Relaxed surfaces of Mn6TeO12 (R-3)

Miller indices refer to the conventional cell with roughly a = 9.1 Å, c = 8.1 Å. A slab's termination, or an adsorbate's site, needn't be the most stable one. Unless it was free, the lattice is the bulk crystal's, which may come from another functional.

A (11-20) slab (18 Mn, 36 O and 3 Te atoms, net moment 72 μB), relaxed in r2SCAN:
57
Lattice="5.9218 0 0 -2.1445 7.269 0 0 0 27.6267" pbc="T T F"
O 2.192 4.362 7.485
O 0.475 1.075 7.588
Mn 1.388 2.663 7.722
O 3.142 2.189 8.207
Mn 3.923 3.963 8.176
O -1.34 5.744 8.171
O -0.078 3.674 8.302
Mn 0.881 5.377 8.497
O 1.99 6.887 8.537
Te -2.13 7.249 9.064
O 1.735 0.302 9.876
Mn 3.217 1.54 10.009
O 5.235 1.49 10.079
O 3.886 3.605 10.254
O 0.726 5.145 10.391
Mn -0.156 3.316 10.727
O 3.487 6.26 10.733
O 1.591 2.854 11.245
Mn 2.758 4.576 11.423
Mn -0.109 6.381 11.603
O 3.306 0.742 11.756
O -0.82 4.712 12.287
Mn 5.024 0.284 12.388
O -0.452 2.174 12.733
O 0.995 0.11 12.83
O 2 5.78 12.768
Mn 1.752 1.956 13.011
O 3.058 3.387 13.207
Te -1.072 3.634 13.813
O 0.719 3.882 14.42
Mn 2.025 5.313 14.616
O 2.783 7.159 14.797
O 1.777 1.489 14.859
O 4.23 5.095 14.893
Mn -1.247 6.985 15.239
O 4.598 2.557 15.34
O 0.471 6.527 15.871
Mn 3.887 0.888 16.024
Mn 1.02 2.693 16.203
O 2.186 4.415 16.382
O 0.29 1.009 16.894
Mn 3.933 3.953 16.9
O 3.052 2.124 17.235
O -0.108 3.664 17.372
O -1.458 5.779 17.548
Mn 0.56 5.729 17.618
O 2.042 6.967 17.75
Te 5.907 0.02 18.563
O 1.787 0.382 19.09
Mn 2.897 1.892 19.13
O 3.856 3.595 19.324
O 0.636 5.08 19.419
O 5.117 1.525 19.456
Mn -0.146 3.306 19.45
Mn 2.389 4.606 19.905
O 3.303 6.194 20.039
O 1.585 2.907 20.141

A (10-10) slab (24 Mn, 48 O and 4 Te atoms, net moment 96 μB), relaxed in r2SCAN:
76
Lattice="8.1919 0 0 0 9.1014 0 0 0 26.1433" pbc="T T F"
O 3.17 3.557 7.49
O 4.692 5.585 7.537
Mn 5.056 3.722 7.739
O 6.877 3.71 7.67
O 0.984 5.305 7.704
Mn 2.813 5.402 7.769
O 0.903 2.799 8.991
Te 8.036 4.473 8.969
Mn 2.775 2.542 9.056
O 4.717 2.504 9.146
O 6.923 6.046 9.165
O 3.116 6.597 9.177
Mn 5.093 6.389 9.296
O 0.684 8.215 10.045
Mn 2.595 8.243 10.022
O 4.504 8.425 10.089
O 2.294 1.01 10.166
Mn 0.362 1.017 10.319
O 7.061 3.668 10.428
O 6.697 0.935 10.458
O 0.95 5.167 10.454
Mn 5.274 3.165 10.867
O 3.146 3.471 10.903
O 4.779 5.47 10.958
Mn 2.77 5.249 11.333
Mn 0.149 6.907 11.351
O 6.52 7.458 11.498
Te 5.531 9.068 11.58
O 2.174 7.024 11.76
O 4.488 1.569 11.906
O 0.596 2.071 11.877
Mn 2.575 2.161 12.206
Mn 8.061 3.82 12.246
O 5.943 3.638 12.606
O 7.649 5.611 12.608
Mn 5.578 5.942 12.655
O 4.425 8.127 12.85
O 1.689 4.063 12.956
O 6.503 0.488 13.188
O 3.767 5.525 13.294
O 2.249 0.913 13.537
Mn 2.614 7.71 13.488
O 0.543 8.041 13.536
Mn 0.131 0.731 13.897
Mn 5.617 2.389 13.938
O 3.704 2.982 14.237
O 7.596 2.48 14.266
O 6.018 6.628 14.384
Te 2.66 4.584 14.564
O 1.672 6.194 14.645
Mn 8.043 6.745 14.792
Mn 5.422 8.403 14.81
O 5.046 1.079 15.241
O 3.413 8.182 15.185
Mn 2.917 1.386 15.277
O 1.13 0.883 15.716
O 1.495 3.616 15.686
O 7.241 8.485 15.689
Mn 7.83 3.534 15.824
O 5.898 3.541 15.978
O 3.688 5.227 16.054
Mn 5.597 5.41 16.121
O 7.508 5.437 16.098
Mn 3.099 7.263 16.847
O 3.475 2.047 16.997
O 5.075 7.056 16.966
O 1.269 7.606 16.978
Mn 5.417 2.009 17.087
Te 0.156 0.077 17.175
O 7.289 1.752 17.152
Mn 3.136 0.829 18.404
Mn 5.379 8.25 18.374
O 7.208 8.347 18.44
O 1.315 0.841 18.473
O 3.499 8.067 18.606
O 5.022 0.994 18.653
